Relaxed point defects in GeGaLiSe4 (I-4)

Each is one defect in a periodic cell, named by the atoms that it adds and removes. Nearby atoms may have rearranged, and its site needn't be the most stable one. Unless it was free, the lattice is the bulk crystal's, which may come from another functional.

Se in place of one Ge atom (Ga8Ge7Li8Se33, charge +2), relaxed in r2SCAN+rVV10:
56
Lattice="-11.7546 0 0 0 -11.7546 0 -5.8773 -5.8773 10.0445" pbc="T T T"
Ge -5.881 -5.867 0.01
Ge -5.88 -0.007 0.007
Se -10.362 -10.194 1.137
Se -4.47 -10.248 1.146
Se -1.419 -7.398 1.131
Se -7.27 -7.398 1.163
Se -10.313 -4.38 1.152
Se -4.488 -4.359 1.184
Se -1.393 -1.61 1.163
Se -7.285 -1.526 1.151
Li -8.81 -11.797 2.508
Li -2.954 -11.747 2.527
Ga -5.867 -8.818 2.495
Li -8.774 -5.883 2.517
Li -2.969 -5.91 2.491
Ga -5.884 -2.932 2.519
Ga -11.814 -8.748 2.556
Ga -11.65 -2.998 2.561
Se -7.313 -10.235 3.812
Se -13.218 -4.32 3.807
Se -10.361 -13.257 3.904
Se -4.469 -13.266 3.862
Se -13.15 -10.238 3.877
Se -10.31 -7.412 3.852
Se -4.461 -7.425 3.866
Se -7.304 -4.325 3.877
Ge -8.801 -14.667 5.025
Ge -2.955 -14.657 5.019
Ge -8.809 -8.847 5.008
Ge -2.961 -8.836 5.012
Se -7.416 -7.285 6.137
Se -4.352 -4.472 6.14
Se -13.3 -13.177 6.191
Se -7.415 -13.179 6.226
Se -10.21 -10.34 6.18
Se -4.348 -10.335 6.203
Se -13.32 -7.347 6.234
Se -10.225 -4.403 6.226
Li -5.822 -14.675 7.512
Li -5.918 -8.823 7.507
Ga -8.899 -5.97 7.467
Ga -14.646 -5.791 7.491
Li -11.768 -14.65 7.58
Ga -14.685 -11.752 7.552
Ga -8.82 -11.74 7.557
Li -11.733 -8.853 7.552
Se -7.455 -16.231 8.819
Se -13.271 -16.206 8.91
Se -16.104 -13.161 8.898
Se -10.232 -13.14 8.898
Se -13.268 -10.347 8.882
Se -7.383 -10.338 8.896
Se -16.082 -7.272 8.872
Se -10.241 -7.315 8.906
Ge -17.627 -11.753 10.041
Se -5.908 -5.878 10.024

Se in place of one Ge atom (Ga8Ge7Li8Se33, charge +1, atomic moments summing to 0.7 μB), relaxed in r2SCAN+rVV10:
56
Lattice="-11.7546 0 0 0 -11.7546 0 -5.8773 -5.8773 10.0445" pbc="T T T"
Ge -5.881 -5.872 0.007
Se -11.76 -0.014 0.019
Ge -5.883 -0.006 0.004
Se -1.411 -7.387 1.148
Se -4.483 -10.25 1.163
Se -10.28 -10.11 1.154
Se -7.277 -7.396 1.165
Se -10.351 -4.376 1.164
Se -4.489 -4.359 1.178
Se -1.491 -1.656 1.166
Se -7.283 -1.514 1.169
Li -8.806 -11.752 2.517
Li -2.948 -11.759 2.522
Ga -11.772 -8.761 2.536
Ga -5.876 -8.815 2.511
Li -8.792 -5.878 2.515
Li -2.955 -5.888 2.502
Ga -11.738 -2.99 2.545
Ga -5.885 -2.934 2.523
Se -13.147 -10.234 3.85
Se -10.363 -13.27 3.854
Se -4.456 -13.287 3.866
Se -7.299 -10.216 3.86
Se -10.317 -7.394 3.868
Se -4.449 -7.418 3.858
Se -13.204 -4.358 3.869
Se -7.305 -4.334 3.871
Ge -8.828 -14.679 5.003
Ge -2.952 -14.689 5.034
Ge -8.814 -8.819 5.025
Ge -2.934 -8.83 4.998
Se -13.297 -13.185 6.188
Se -7.437 -13.189 6.197
Se -10.215 -10.334 6.179
Se -4.326 -10.329 6.186
Se -13.285 -7.332 6.188
Se -7.416 -7.28 6.172
Se -4.357 -4.476 6.176
Se -10.235 -4.42 6.195
Li -5.857 -14.68 7.522
Ga -14.683 -11.753 7.539
Ga -8.824 -11.747 7.541
Li -11.742 -8.844 7.543
Li -5.896 -8.828 7.503
Ga -8.875 -5.911 7.497
Ga -14.647 -5.845 7.495
Li -11.756 -14.665 7.563
Se -16.039 -7.329 8.849
Se -13.265 -16.221 8.887
Se -7.466 -16.201 8.863
Se -16.11 -13.155 8.879
Se -10.235 -13.146 8.894
Se -13.269 -10.348 8.884
Se -7.386 -10.346 8.874
Se -10.245 -7.297 8.89
Ge -5.877 -11.754 10.031

Li in place of one Se atom (Ga8Ge8Li9Se31, charge +1), relaxed in r2SCAN+rVV10:
56
Lattice="-11.7546 0 0 0 -11.7546 0 -5.8773 -5.8773 10.0445" pbc="T T T"
Ge -5.801 -11.756 0.019
Ge -0.072 -5.95 0.044
Ge -5.83 -5.911 0.019
Li -8.715 -8.736 0.102
Ge -11.91 -11.293 0.345
Se -10.433 -4.389 1.139
Se -7.223 -1.573 1.068
Se -1.478 -1.421 1.096
Se -4.451 -10.233 1.21
Se -1.441 -7.521 1.152
Se -4.418 -4.397 1.156
Se -7.195 -7.279 1.428
Ga -11.909 -9.294 2.216
Ga -11.861 -2.885 2.423
Li -2.915 -5.959 2.548
Ga -5.849 -2.981 2.48
Li -8.629 -11.975 2.586
Li -3.042 -11.85 2.58
Ga -5.832 -8.888 2.638
Li -8.984 -5.847 2.638
Se -10.311 -7.896 3.442
Se -10.396 -13.284 3.784
Se -13.201 -4.323 3.823
Se -7.338 -4.334 3.804
Se -4.539 -13.325 3.922
Se -13.272 -10.354 3.907
Se -7.244 -10.352 3.91
Se -4.425 -7.449 3.941
Ge -8.876 -2.95 4.946
Ge -8.851 -8.978 4.996
Ge -2.981 -2.975 5.013
Ge -14.674 -8.834 5.11
Se -10.25 -4.567 6.013
Se -7.511 -13.183 6.131
Se -7.48 -7.385 6.116
Se -13.345 -13.213 6.193
Se -10.3 -10.387 6.222
Se -4.362 -4.497 6.184
Se -13.298 -7.321 6.299
Se -4.361 -10.224 6.377
Li -11.655 -14.7 7.361
Li -5.981 -14.744 7.394
Ga -14.701 -11.772 7.545
Ga -8.883 -11.808 7.545
Ga -8.807 -5.874 7.46
Li -11.771 -8.857 7.645
Ga -14.739 -5.86 7.607
Li -5.879 -8.598 7.869
Se -13.137 -16.209 8.793
Se -7.519 -16.113 8.813
Se -16.233 -13.211 8.793
Se -10.257 -13.247 8.908
Se -7.408 -10.433 8.874
Se -10.211 -7.258 8.851
Se -13.292 -10.435 8.96
Se -16.163 -6.869 9.251

Li in place of one Se atom (Ga8Ge8Li9Se31, charge +3), loosely relaxed in r2SCAN+rVV10:
56
Lattice="-11.7546 0 0 0 -11.7546 0 -5.8773 -5.8773 10.0445" pbc="T T T"
Ge -5.887 -11.733 0.034
Ge -5.803 -5.852 0.014
Ge -0.069 -5.908 0.063
Li -8.849 -8.724 0.416
Se -4.464 -10.194 1.124
Se -10.374 -4.398 1.143
Se -7.275 -1.559 1.102
Se -1.567 -7.435 1.168
Se -4.419 -4.327 1.157
Se -1.483 -1.531 1.186
Se -7.143 -7.241 1.416
Li -2.986 -11.679 2.509
Ga -11.747 -2.987 2.5
Ga -5.849 -2.92 2.493
Ga -5.809 -8.87 2.609
Li -3.046 -5.862 2.596
Li -8.58 -11.96 2.729
Li -8.85 -5.753 2.66
Ga -12.217 -8.469 2.95
Se -9.955 -7.982 3.157
Se -10.414 -13.258 3.832
Se -13.218 -4.327 3.825
Se -4.469 -13.238 3.854
Se -7.139 -10.364 3.946
Se -7.285 -4.278 3.876
Se -13.21 -10.287 4.047
Se -4.452 -7.474 3.986
Ge -8.862 -14.659 4.978
Ge -2.962 -14.659 4.986
Ge -8.751 -9.011 5.018
Ge -14.778 -8.893 5.201
Se -10.313 -4.475 6.031
Se -7.492 -7.319 6.081
Se -4.362 -4.489 6.077
Se -13.322 -13.202 6.226
Se -7.481 -13.178 6.183
Se -10.263 -10.361 6.192
Se -13.283 -7.367 6.238
Se -4.398 -10.407 6.354
Li -5.877 -14.724 7.367
Ga -8.962 -5.904 7.371
Ga -14.684 -5.821 7.437
Li -11.745 -14.717 7.504
Li -5.941 -8.839 7.538
Ga -14.687 -11.833 7.632
Ga -8.857 -11.781 7.554
Li -11.758 -8.87 7.64
Se -7.406 -16.261 8.737
Se -13.323 -16.203 8.894
Se -16.227 -13.251 8.909
Se -10.245 -13.197 8.891
Se -7.413 -10.394 8.903
Se -10.266 -7.232 8.868
Se -13.298 -10.407 8.963
Se -16.029 -7.265 8.952
Ge -6.215 -6.261 9.617

Li in place of one Se atom (Ga8Ge8Li9Se31, charge -1), relaxed in r2SCAN+rVV10:
56
Lattice="-11.7546 0 0 0 -11.7546 0 -5.8773 -5.8773 10.0445" pbc="T T T"
Ge -5.968 -11.761 0.072
Ge -11.307 -11.686 0.112
Ge -11.8 -5.926 0.087
Li -9.292 -9.1 0.285
Se -1.243 -1.495 1.046
Se -4.57 -10.235 1.199
Se -10.316 -4.413 1.165
Se -4.62 -4.386 1.188
Se -7.404 -1.47 1.25
Se -1.256 -7.462 1.316
Se -7.377 -7.363 1.284
Li -2.819 -11.801 2.365
Ga -11.233 -9.032 2.356
Li -2.968 -5.955 2.435
Ga -11.784 -2.968 2.438
Li -9.101 -11.603 2.473
Ga -5.942 -8.834 2.592
Ga -5.959 -2.909 2.552
Li -8.889 -5.846 2.713
Se -13.107 -10.207 3.656
Se -4.401 -13.309 3.783
Se -13.201 -4.389 3.787
Se -10.399 -13.313 3.857
Se -7.47 -10.185 3.857
Se -4.48 -7.45 3.876
Se -7.321 -4.293 3.965
Se -10.385 -7.329 4.058
Ge -2.872 -8.916 4.892
Ge -2.931 -2.991 4.972
Ge -8.879 -14.645 5.083
Ge -8.867 -8.708 5.139
Se -13.246 -7.347 6.042
Se -4.338 -10.424 6.059
Se -13.278 -13.236 6.157
Se -7.485 -13.129 6.235
Se -4.334 -4.473 6.164
Se -10.255 -10.307 6.26
Se -10.2 -4.453 6.286
Se -7.399 -7.332 6.359
Ga -14.725 -11.82 7.438
Ga -14.727 -6.061 7.405
Li -6.017 -14.796 7.46
Li -5.868 -8.988 7.49
Li -11.79 -14.732 7.594
Ga -8.879 -11.729 7.624
Li -11.809 -8.798 7.566
Ga -8.738 -5.812 7.693
Se -16.076 -7.478 8.673
Se -13.39 -16.313 8.849
Se -16.243 -13.19 8.764
Se -13.377 -10.395 8.845
Se -10.315 -7.228 8.929
Se -7.277 -16.261 9.023
Se -10.302 -13.172 8.964
Se -7.411 -10.372 8.962
Ge -11.874 -11.764 10.039

Li in place of one Se atom (Ga8Ge8Li9Se31, charge -3), loosely relaxed in r2SCAN+rVV10:
56
Lattice="-11.7546 0 0 0 -11.7546 0 -5.8773 -5.8773 10.0445" pbc="T T T"
Ge -11.25 -11.666 0.114
Ge -0.102 -5.891 0.172
Li -9.289 -9.154 0.372
Ge -5.938 -11.754 0.528
Se -4.201 -9.835 1.092
Se -10.241 -4.29 1.126
Se -7.792 -2.009 1.144
Se -1.194 -1.41 1.143
Se -1.516 -7.487 1.183
Se -4.669 -4.42 1.235
Se -7.307 -7.333 1.281
Ga -11.46 -9.026 2.239
Li -2.861 -11.64 2.368
Li -8.897 -11.977 2.485
Ga -5.727 -8.774 2.515
Li -3.034 -5.988 2.502
Ga -6.186 -3.006 2.535
Ga -11.711 -2.919 2.476
Li -8.84 -5.773 2.661
Se -7.442 -10.15 3.625
Se -4.495 -13.347 3.654
Se -13.209 -4.374 3.724
Se -13.097 -10.203 3.807
Se -10.386 -7.307 3.898
Se -10.427 -13.32 4.029
Se -4.51 -7.394 4.059
Se -7.32 -4.4 4.158
Ge -3.002 -2.989 4.886
Ge -14.625 -8.88 4.992
Ge -8.858 -8.703 4.97
Ge -8.896 -14.713 5.183
Se -13.352 -13.271 6.114
Se -4.371 -10.441 6.082
Se -13.215 -7.32 6.127
Se -7.471 -13.135 6.244
Se -10.22 -10.262 6.161
Se -4.311 -4.486 6.152
Se -7.441 -7.365 6.282
Se -10.223 -4.477 6.415
Ga -14.781 -11.882 7.446
Li -5.957 -14.775 7.466
Li -5.91 -8.99 7.456
Ga -14.646 -5.969 7.507
Ga -8.843 -11.647 7.568
Li -11.708 -8.728 7.619
Li -11.912 -14.786 7.651
Ga -8.782 -5.935 7.775
Se -16.126 -7.437 8.583
Se -13.358 -10.424 8.727
Se -10.348 -13.095 8.791
Se -7.209 -16.325 8.949
Se -16.248 -13.203 8.856
Se -13.407 -16.306 9.008
Se -7.434 -10.308 8.966
Se -10.306 -7.219 9.072
Ge -11.869 -11.746 9.989

Li in place of one Se atom (Ga8Ge8Li9Se31, charge +2, atomic moments summing to 0.6 μB), loosely relaxed in r2SCAN+rVV10:
56
Lattice="-11.7546 0 0 0 -11.7546 0 -5.8773 -5.8773 10.0445" pbc="T T T"
Ge -5.885 -11.711 0.003
Ge -0.085 -5.925 0.123
Li -8.893 -8.807 0.39
Se -4.492 -10.162 1.112
Se -4.463 -4.311 1.105
Se -7.275 -1.505 1.121
Se -10.362 -4.423 1.17
Se -1.443 -1.531 1.232
Se -1.515 -7.406 1.354
Se -7.181 -7.241 1.4
Li -2.923 -11.656 2.405
Ga -11.775 -2.975 2.465
Ga -5.844 -2.896 2.482
Ga -5.832 -8.851 2.602
Li -3.081 -5.81 2.582
Li -8.601 -11.933 2.744
Li -8.89 -5.756 2.745
Se -9.969 -8.008 3.216
Ga -12.289 -8.149 3.4
Se -10.41 -13.258 3.809
Se -4.427 -13.227 3.811
Se -13.199 -4.337 3.844
Se -7.269 -4.256 3.876
Se -13.189 -10.27 3.977
Se -7.157 -10.318 3.966
Se -4.446 -7.493 3.993
Ge -8.87 -14.644 4.961
Ge -2.949 -2.907 4.966
Ge -8.748 -8.955 5.068
Ge -3.056 -9.013 5.141
Se -13.244 -7.415 6.038
Se -10.312 -4.495 5.973
Se -4.348 -4.478 6.073
Se -13.324 -13.197 6.209
Se -7.483 -13.188 6.194
Se -10.241 -10.362 6.214
Se -7.483 -7.307 6.184
Se -4.425 -10.474 6.337
Li -5.954 -14.803 7.413
Li -11.698 -14.692 7.445
Ga -14.668 -5.838 7.402
Ga -8.929 -5.763 7.433
Ga -14.71 -11.874 7.638
Ga -8.835 -11.771 7.581
Li -11.763 -8.864 7.607
Li -5.792 -8.844 7.6
Se -13.268 -16.179 8.812
Se -10.287 -7.195 8.823
Se -7.399 -16.286 8.853
Se -16.27 -13.27 8.918
Se -10.24 -13.199 8.904
Se -13.326 -10.405 8.937
Se -7.382 -10.395 8.919
Se -15.845 -7.252 8.96
Ge -6.422 -6.686 9.211
Ge -11.715 -11.742 10.036

Li in place of one Se atom (Ga8Ge8Li9Se31, charge -2, atomic moments summing to 0.6 μB), loosely relaxed in r2SCAN+rVV10:
56
Lattice="-11.7546 0 0 0 -11.7546 0 -5.8773 -5.8773 10.0445" pbc="T T T"
Ge -11.559 -11.369 0.184
Ge -11.852 -5.908 0.255
Li -8.942 -8.875 0.362
Ge -5.897 -11.769 0.462
Se -4.161 -9.888 1.113
Se -1.666 -7.614 1.106
Se -10.188 -4.187 1.093
Se -7.693 -1.981 1.091
Se -1.284 -1.346 1.119
Se -4.56 -4.425 1.222
Se -7.193 -7.282 1.37
Ga -11.901 -9.211 2.222
Ga -11.698 -2.841 2.41
Li -2.964 -11.714 2.458
Ga -6.115 -3.048 2.5
Ga -5.655 -8.799 2.558
Li -2.99 -6.017 2.556
Li -8.881 -5.743 2.617
Li -8.611 -12.147 2.699
Se -10.344 -7.643 3.51
Se -4.542 -13.341 3.706
Se -7.303 -10.232 3.675
Se -13.182 -4.319 3.669
Se -10.424 -13.278 3.992
Se -13.222 -10.315 3.967
Se -4.481 -7.398 4.104
Se -7.329 -4.411 4.093
Ge -8.853 -8.858 4.898
Ge -2.986 -2.975 4.866
Ge -8.911 -14.729 5.114
Ge -14.664 -8.855 5.137
Se -13.379 -13.246 6.116
Se -4.284 -4.476 6.134
Se -7.483 -13.159 6.183
Se -10.238 -10.32 6.151
Se -7.525 -7.378 6.164
Se -13.212 -7.303 6.219
Se -10.307 -4.536 6.223
Se -4.396 -10.335 6.307
Li -5.931 -14.75 7.42
Li -11.865 -14.771 7.537
Ga -14.785 -11.897 7.524
Ga -8.819 -11.684 7.552
Li -11.715 -8.783 7.634
Ga -8.888 -5.954 7.63
Ga -14.64 -5.877 7.558
Li -5.95 -8.789 7.655
Se -7.402 -16.235 8.782
Se -10.305 -13.156 8.766
Se -13.297 -10.475 8.78
Se -16.174 -7.156 8.802
Se -16.251 -13.235 8.9
Se -13.297 -16.246 8.995
Se -7.434 -10.361 8.975
Se -10.301 -7.25 9.03
Ge -11.76 -11.773 9.997

Li in place of one Ge atom (Ga8Ge7Li9Se32, charge -3), relaxed in r2SCAN+rVV10:
56
Lattice="-11.7546 0 0 0 -11.7546 0 -5.8773 -5.8773 10.0445" pbc="T T T"
Li -11.753 -11.743 0.015
Ge -5.882 -5.884 0
Ge -0.008 -5.892 0.015
Se -10.233 -10.091 1.112
Se -7.3 -7.414 1.14
Se -4.471 -4.349 1.138
Se -1.54 -1.651 1.089
Se -4.496 -10.278 1.22
Se -10.417 -4.405 1.241
Se -7.268 -1.485 1.198
Se -1.359 -7.364 1.256
Li -8.887 -11.627 2.439
Ga -11.949 -2.899 2.44
Li -2.858 -11.882 2.451
Ga -11.576 -8.848 2.466
Ga -5.91 -8.838 2.521
Li -8.837 -5.913 2.537
Li -2.916 -5.839 2.541
Ga -5.858 -2.916 2.513
Se -10.346 -13.295 3.727
Se -13.163 -10.217 3.762
Se -4.447 -7.429 3.825
Se -7.307 -4.328 3.824
Se -4.453 -13.314 3.913
Se -7.312 -10.2 3.921
Se -10.333 -7.374 3.972
Se -13.177 -4.37 3.96
Ge -8.876 -2.917 4.948
Ge -14.646 -8.842 4.962
Ge -8.799 -8.763 5.093
Ge -14.721 -2.995 5.087
Se -7.442 -13.183 6.118
Se -4.331 -10.328 6.133
Se -13.261 -7.305 6.08
Se -10.253 -4.454 6.078
Se -13.311 -13.186 6.216
Se -10.211 -10.329 6.22
Se -7.42 -7.294 6.305
Se -4.335 -4.477 6.296
Li -11.71 -14.712 7.506
Ga -8.799 -11.788 7.525
Ga -14.722 -11.733 7.526
Li -11.786 -8.795 7.513
Li -5.996 -14.77 7.588
Li -5.748 -8.748 7.619
Ga -14.719 -6.055 7.591
Ga -8.774 -5.682 7.59
Se -13.227 -16.274 8.793
Se -16.147 -13.153 8.834
Se -7.364 -10.377 8.833
Se -10.267 -7.223 8.792
Se -7.521 -16.092 8.936
Se -10.219 -13.176 8.912
Se -13.286 -10.346 8.899
Se -15.976 -7.39 8.943
Ge -11.752 -5.876 10.022

Li in place of one Ge atom (Ga8Ge7Li9Se32, charge -2, atomic moments summing to 0.6 μB), loosely relaxed in r2SCAN+rVV10:
56
Lattice="-11.7546 0 0 0 -11.7546 0 -5.8773 -5.8773 10.0445" pbc="T T T"
Ge -5.868 -11.745 0.006
Ge -11.76 -5.897 0.016
Ge -5.873 -5.888 0.008
Se -10.255 -10.132 1.056
Se -4.464 -4.353 1.138
Se -1.528 -1.676 1.099
Se -4.49 -10.256 1.228
Se -7.29 -7.402 1.167
Se -1.392 -7.376 1.22
Se -10.391 -4.404 1.213
Se -7.264 -1.484 1.208
Li -2.857 -11.849 2.436
Ga -11.655 -8.882 2.425
Ga -11.912 -2.938 2.442
Li -8.892 -11.663 2.45
Ga -5.899 -8.825 2.539
Li -8.821 -5.891 2.537
Li -2.92 -5.845 2.535
Ga -5.852 -2.921 2.512
Se -10.354 -13.316 3.742
Se -13.163 -10.231 3.793
Se -4.43 -7.426 3.849
Se -7.299 -4.322 3.835
Se -4.424 -13.314 3.887
Se -7.328 -10.19 3.908
Se -10.338 -7.426 3.882
Se -13.172 -4.385 3.954
Ge -14.644 -8.833 4.994
Ge -8.866 -2.922 4.965
Ge -8.815 -8.771 5.092
Ge -14.703 -2.991 5.073
Se -7.432 -13.177 6.119
Se -13.247 -7.312 6.133
Se -10.249 -4.474 6.077
Se -13.301 -13.186 6.207
Se -10.23 -10.325 6.213
Se -4.339 -10.297 6.184
Se -7.429 -7.273 6.275
Se -4.339 -4.477 6.272
Li -11.704 -14.713 7.491
Ga -8.806 -11.78 7.51
Ga -14.714 -11.744 7.524
Li -5.981 -14.757 7.575
Li -11.769 -8.808 7.552
Li -5.792 -8.705 7.649
Ga -14.691 -5.976 7.589
Ga -8.784 -5.705 7.592
Se -13.214 -16.242 8.827
Se -16.148 -13.154 8.835
Se -7.361 -10.388 8.831
Se -10.262 -7.219 8.821
Se -7.557 -16.055 8.936
Se -10.224 -13.17 8.894
Se -13.28 -10.364 8.901
Se -15.928 -7.352 8.978
Li -5.975 -5.9 10.002

Ga in place of one Se atom (Ga9Ge8Li8Se31, charge +1), relaxed in r2SCAN+rVV10:
56
Lattice="-11.7546 0 0 0 -11.7546 0 -5.8773 -5.8773 10.0445" pbc="T T T"
Ge -5.901 -5.892 0.057
Ge -6.088 -11.725 0.287
Ga -10.097 -9.69 0.429
Se -10.326 -4.409 0.988
Se -1.25 -1.318 0.982
Se -1.313 -7.414 1.125
Se -4.565 -4.342 1.217
Se -4.59 -10.208 1.279
Se -7.287 -7.388 1.268
Se -7.452 -1.516 1.431
Ga -11.778 -2.939 2.246
Ga -11.401 -8.657 2.372
Li -2.937 -5.902 2.39
Li -2.844 -11.731 2.454
Li -8.797 -5.786 2.516
Ga -5.834 -8.696 2.671
Ga -5.95 -2.986 2.65
Li -8.239 -12.143 3.546
Se -12.913 -10.15 3.615
Se -13.154 -4.354 3.634
Se -10.438 -13.363 3.75
Se -4.392 -13.327 3.848
Se -4.285 -7.389 3.948
Se -10.322 -7.215 3.926
Se -7.368 -4.381 4.045
Se -7.233 -9.977 4.145
Ge -14.403 -8.83 4.934
Ge -14.588 -2.997 4.929
Ge -9.062 -3.016 5.046
Ge -8.926 -8.654 5.16
Se -4.06 -10.446 5.995
Se -13.135 -13.31 6.147
Se -7.648 -13.146 6.061
Se -4.233 -4.492 6.102
Se -10.337 -10.272 6.192
Se -13.087 -7.275 6.177
Se -10.468 -4.466 6.289
Se -7.607 -7.238 6.453
Li -6.05 -14.798 7.144
Li -5.872 -9.003 7.061
Ga -14.553 -11.917 7.444
Ga -14.696 -6.027 7.442
Ga -8.926 -11.691 7.53
Li -11.793 -8.836 7.696
Ga -9.017 -5.76 7.703
Li -11.879 -14.722 7.83
Se -16.207 -7.457 8.549
Se -16.229 -13.356 8.688
Se -7.313 -10.36 8.72
Se -7.428 -16.138 8.807
Se -13.338 -10.462 8.91
Se -10.22 -13.143 8.964
Se -13.67 -16.263 9.148
Se -10.461 -7.154 9.068
Ge -17.427 -5.781 9.721
Ge -5.885 -11.806 9.924

Ga in place of one Se atom (Ga9Ge8Li8Se31, charge +5), loosely relaxed in r2SCAN+rVV10:
56
Lattice="-11.7546 0 0 0 -11.7546 0 -5.8773 -5.8773 10.0445" pbc="T T T"
Ge -5.797 -11.84 0.157
Ge -11.829 -5.966 0.23
Se -4.451 -10.188 1.115
Se -7.261 -7.347 1.086
Se -10.382 -4.437 1.242
Se -4.46 -4.308 1.165
Se -1.618 -1.732 1.203
Se -1.429 -7.605 1.28
Se -7.272 -1.515 1.265
Li -8.904 -11.83 2.54
Li -2.916 -11.696 2.512
Ga -5.907 -8.948 2.537
Li -2.998 -5.905 2.496
Li -8.776 -5.832 2.53
Ga -11.807 -3.038 2.591
Ga -5.837 -2.939 2.595
Ga -12.009 -8.476 3.117
Se -7.384 -10.285 3.828
Se -4.576 -7.422 3.805
Se -10.472 -13.291 3.885
Se -4.398 -13.274 3.945
Se -7.297 -4.334 3.87
Se -10.154 -7.392 3.953
Se -13.219 -4.415 3.966
Se -13.198 -10.269 4.078
Ge -3.133 -8.843 5.025
Ge -8.851 -2.923 4.975
Ge -3.029 -3.052 5.081
Ge -8.74 -8.885 5.18
Se -7.439 -13.188 6.138
Se -4.548 -10.372 6.134
Se -10.239 -4.522 6.051
Se -4.533 -4.546 6.132
Se -13.458 -7.361 6.18
Se -10.206 -10.356 6.267
Se -7.354 -7.342 6.341
Se -13.451 -13.391 6.667
Li -6.048 -14.813 7.438
Ga -14.902 -5.942 7.435
Li -11.415 -14.724 7.489
Ga -8.791 -11.807 7.546
Ga -14.777 -11.511 7.514
Li -11.81 -8.818 7.483
Ga -8.907 -5.883 7.479
Li -5.77 -8.892 7.767
Se -13.163 -16.403 8.65
Se -16.272 -13.138 8.708
Se -10.315 -7.291 8.841
Se -13.349 -10.233 8.934
Se -7.437 -16.304 8.952
Se -10.209 -13.133 8.96
Se -7.333 -10.496 8.959
Ga -14.08 -14.211 9.081
Se -15.995 -7.233 9.208
Ge -6.326 -6.411 9.695
Ge -11.7 -11.606 9.953

Ga in place of one Se atom (Ga9Ge8Li8Se31, charge -1), loosely relaxed in r2SCAN+rVV10:
56
Lattice="-11.7546 0 0 0 -11.7546 0 -5.8773 -5.8773 10.0445" pbc="T T T"
Ge -6.069 -11.758 0.174
Se -10.374 -4.33 1.041
Se -1.407 -1.505 1.023
Se -1.346 -7.32 1.101
Se -4.601 -10.236 1.237
Se -7.282 -7.362 1.168
Se -4.475 -4.389 1.194
Se -7.381 -1.573 1.381
Ga -9.776 -10.786 1.558
Ga -11.408 -8.856 2.138
Li -2.877 -11.754 2.435
Ga -11.833 -2.939 2.358
Li -2.866 -5.895 2.477
Li -8.855 -5.814 2.459
Ga -5.854 -8.684 2.589
Ga -5.886 -3.022 2.585
Li -8.219 -12.077 3.383
Se -13.1 -10.101 3.584
Se -10.394 -13.342 3.776
Se -4.406 -13.331 3.834
Se -10.398 -7.259 3.806
Se -13.152 -4.346 3.806
Se -4.37 -7.337 3.897
Se -7.368 -4.394 3.949
Se -7.201 -9.939 4.131
Ge -14.539 -8.818 4.909
Ge -8.952 -8.594 5.048
Ge -14.64 -2.96 5.016
Ge -8.988 -3.008 5.04
Se -7.555 -13.143 6.046
Se -4.189 -10.383 6.037
Se -10.318 -10.263 6.09
Se -13.196 -7.272 6.133
Se -13.211 -13.221 6.19
Se -4.307 -4.435 6.188
Se -10.373 -4.425 6.328
Se -7.6 -7.202 6.36
Li -5.956 -8.945 7.111
Li -5.98 -14.694 7.441
Ga -8.902 -11.675 7.443
Ga -14.637 -11.778 7.479
Ga -14.753 -6.032 7.477
Li -11.773 -8.797 7.568
Ga -8.913 -5.743 7.731
Li -11.937 -14.738 7.771
Se -16.283 -7.459 8.544
Se -7.388 -10.304 8.702
Se -16.161 -13.148 8.762
Se -10.255 -13.12 8.841
Se -13.288 -10.349 8.89
Se -7.361 -16.201 8.967
Se -10.406 -7.192 8.997
Se -13.595 -16.324 9.078
Ge -5.915 -11.715 9.925
Ge -11.753 -11.735 10.034
Ge -17.42 -5.888 10.022

Ga in place of one Se atom (Ga9Ge8Li8Se31, charge +2, atomic moments summing to 0.6 μB), relaxed in r2SCAN+rVV10:
56
Lattice="-11.7546 0 0 0 -11.7546 0 -5.8773 -5.8773 10.0445" pbc="T T T"
Ge -5.913 -5.911 0.072
Ge -6.067 -11.727 0.28
Ga -9.977 -9.523 0.355
Se -1.36 -7.432 1.049
Se -10.321 -4.407 0.99
Se -1.268 -1.349 1.033
Se -4.57 -4.366 1.231
Se -4.587 -10.186 1.257
Se -7.319 -7.411 1.283
Se -7.452 -1.514 1.404
Ga -11.757 -2.972 2.291
Li -2.912 -11.731 2.446
Ga -11.58 -8.643 2.418
Li -2.935 -5.903 2.405
Li -8.772 -5.756 2.503
Ga -5.951 -2.976 2.635
Ga -5.846 -8.715 2.675
Li -8.217 -12.17 3.533
Se -12.96 -10.196 3.642
Se -13.154 -4.365 3.662
Se -10.43 -13.37 3.766
Se -4.401 -13.322 3.85
Se -10.278 -7.279 3.841
Se -4.296 -7.388 3.941
Se -7.353 -4.372 4.042
Se -7.215 -10.014 4.158
Ge -14.438 -8.824 4.947
Ge -14.595 -2.985 4.93
Ge -9.05 -3.026 5.053
Ge -8.912 -8.704 5.161
Se -4.083 -10.406 6.05
Se -13.135 -13.289 6.127
Se -7.648 -13.152 6.075
Se -4.243 -4.491 6.092
Se -10.354 -10.275 6.197
Se -13.084 -7.293 6.168
Se -10.451 -4.503 6.28
Se -7.589 -7.223 6.39
Li -6.039 -14.791 7.139
Li -5.89 -8.952 7.132
Ga -14.528 -11.887 7.439
Ga -14.676 -5.999 7.408
Ga -8.939 -11.695 7.528
Li -11.784 -8.834 7.724
Ga -9.001 -5.8 7.691
Li -11.855 -14.713 7.78
Se -16.141 -7.414 8.628
Se -16.23 -13.319 8.664
Se -7.334 -10.351 8.733
Se -7.406 -16.143 8.812
Se -13.332 -10.461 8.931
Se -10.234 -13.143 8.959
Se -13.603 -16.256 9.073
Se -10.418 -7.17 9.092
Ge -5.746 -5.831 9.766
Ge -5.886 -11.782 9.921
